Relaxed structures from a DFT study of Hf(NH2)I4 adsorbed on Hf/N-terminated HfN(100)

They can include metastable forms and reference structures, such as a clean host or a free molecule. Learned potentials proposed many of the starting structures, and made any amorphous part.

A slab (H2Hf41I4N41), relaxed in rev-vdW-DF2 with the first 40 atoms held:
88
Lattice="10.1277 0 0 0 10.1277 0 0 0 25" pbc="T T F"
N 0.01 0 6
Hf 5.074 0 6
N 3.048 1.013 6
Hf 8.112 1.013 6
Hf 1.023 2.026 6
N 6.087 2.026 6
Hf 4.061 3.038 6
N 9.125 3.038 6
N 2.035 4.051 6
Hf 7.099 4.051 6
Hf 0.01 5.064 6
N 5.074 5.064 6
Hf 3.048 6.077 6
N 8.112 6.077 6
N 1.023 7.089 6
Hf 6.087 7.089 6
N 4.061 8.102 6
Hf 9.125 8.102 6
Hf 2.035 9.115 6
N 7.099 9.115 6
Hf 0.01 0 8.265
N 5.074 0 8.265
Hf 3.048 1.013 8.265
N 8.112 1.013 8.265
N 1.023 2.026 8.265
Hf 6.087 2.026 8.265
N 4.061 3.038 8.265
Hf 9.125 3.038 8.265
Hf 2.035 4.051 8.265
N 7.099 4.051 8.265
N 0.01 5.064 8.265
Hf 5.074 5.064 8.265
N 3.048 6.077 8.265
Hf 8.112 6.077 8.265
Hf 1.023 7.089 8.265
N 6.087 7.089 8.265
Hf 4.061 8.102 8.265
N 9.125 8.102 8.265
N 2.035 9.115 8.265
Hf 7.099 9.115 8.265
Hf 5.111 0.016 10.523
Hf 0.987 2.016 10.52
Hf 4.075 3.026 10.515
Hf 7.106 4.009 10.522
Hf 0.002 5.053 10.506
Hf 3.05 6.076 10.518
Hf 6.097 7.101 10.505
Hf 9.115 8.138 10.519
Hf 2.023 9.127 10.509
N 0.01 0.003 10.576
N 3.048 1.013 10.571
N 6.081 2.024 10.562
N 9.122 3.039 10.571
N 2.034 4.042 10.568
N 5.084 5.061 10.561
N 8.113 6.074 10.576
N 1.015 7.092 10.569
N 4.064 8.113 10.566
N 7.103 9.114 10.571
Hf 8.112 1.012 10.69
Hf 3.038 1.01 12.706
Hf 2.036 4.062 12.704
N 0.027 5.102 12.743
Hf 5.06 5.068 12.691
Hf 8.114 6.072 12.71
N 6.076 7.048 12.742
Hf 1.035 7.094 12.706
Hf 4.067 8.094 12.703
N 1.052 2.038 12.782
N 4.039 3.043 12.803
Hf 9.144 3.059 12.84
N 7.08 4.075 12.794
N 3.05 6.079 12.848
N 9.139 8.07 12.782
N 2.075 9.102 12.755
Hf 7.095 9.085 12.841
N 5.045 10.123 12.796
Hf 6.07 2.031 12.887
Hf 0.035 10.115 12.851
N 8.11 1.012 13.01
N 6.099 2.018 15.112
Hf 8.064 1.037 15.295
H 5.387 1.463 15.602
H 6.121 2.92 15.602
I 9.349 3.617 15.684
I 6.779 8.585 15.684
I 0.561 9.861 15.727
I 7.72 1.208 18.135

A slab (H2Hf41I4N41), relaxed in rev-vdW-DF2 with the first 40 atoms held:
88
Lattice="10.1277 0 0 0 10.1277 0 0 0 25" pbc="T T F"
N 0.01 0 6
Hf 5.074 0 6
N 3.048 1.013 6
Hf 8.112 1.013 6
Hf 1.023 2.026 6
N 6.087 2.026 6
Hf 4.061 3.038 6
N 9.125 3.038 6
N 2.035 4.051 6
Hf 7.099 4.051 6
Hf 0.01 5.064 6
N 5.074 5.064 6
Hf 3.048 6.077 6
N 8.112 6.077 6
N 1.023 7.089 6
Hf 6.087 7.089 6
N 4.061 8.102 6
Hf 9.125 8.102 6
Hf 2.035 9.115 6
N 7.099 9.115 6
Hf 0.01 0 8.265
N 5.074 0 8.265
Hf 3.048 1.013 8.265
N 8.112 1.013 8.265
N 1.023 2.026 8.265
Hf 6.087 2.026 8.265
N 4.061 3.038 8.265
Hf 9.125 3.038 8.265
Hf 2.035 4.051 8.265
N 7.099 4.051 8.265
N 0.01 5.064 8.265
Hf 5.074 5.064 8.265
N 3.048 6.077 8.265
Hf 8.112 6.077 8.265
Hf 1.023 7.089 8.265
N 6.087 7.089 8.265
Hf 4.061 8.102 8.265
N 9.125 8.102 8.265
N 2.035 9.115 8.265
Hf 7.099 9.115 8.265
Hf 8.078 1.002 10.52
Hf 1.032 2.016 10.509
Hf 4.07 3.002 10.52
Hf 7.09 4.041 10.505
Hf 0.01 5.064 10.521
Hf 3.057 6.086 10.505
Hf 6.078 7.126 10.52
Hf 9.116 8.112 10.509
Hf 2.07 9.126 10.52
N 0.01 0 10.576
N 3.047 1.01 10.58
N 6.085 2.028 10.572
N 9.122 3.029 10.568
N 2.044 4.047 10.566
N 5.074 5.064 10.576
N 8.103 6.08 10.566
N 1.026 7.098 10.568
N 4.063 8.1 10.572
N 7.1 9.117 10.58
Hf 5.074 0 10.68
Hf 0.01 0 12.711
Hf 9.118 3.049 12.705
Hf 2.023 4.047 12.702
N 7.111 4.089 12.743
Hf 5.074 5.064 12.713
N 3.037 6.039 12.743
Hf 8.124 6.081 12.703
Hf 1.03 7.078 12.705
N 8.141 1.023 12.784
N 0.988 2.036 12.756
Hf 6.095 2.047 12.829
N 4.047 3.065 12.784
N 6.1 7.063 12.784
Hf 4.052 8.08 12.829
N 9.16 8.092 12.756
N 2.007 9.105 12.784
Hf 7.108 9.111 12.85
Hf 3.04 1.016 12.85
N 0.01 5.064 12.854
N 5.074 0 13.022
Hf 5.075 0 15.442
I 2.493 1.3 15.732
I 6.397 2.623 15.678
I 3.75 7.505 15.678
I 7.655 8.825 15.732
N 5.073 10.127 17.493
H 4.346 0.389 18.092
H 5.8 9.735 18.092
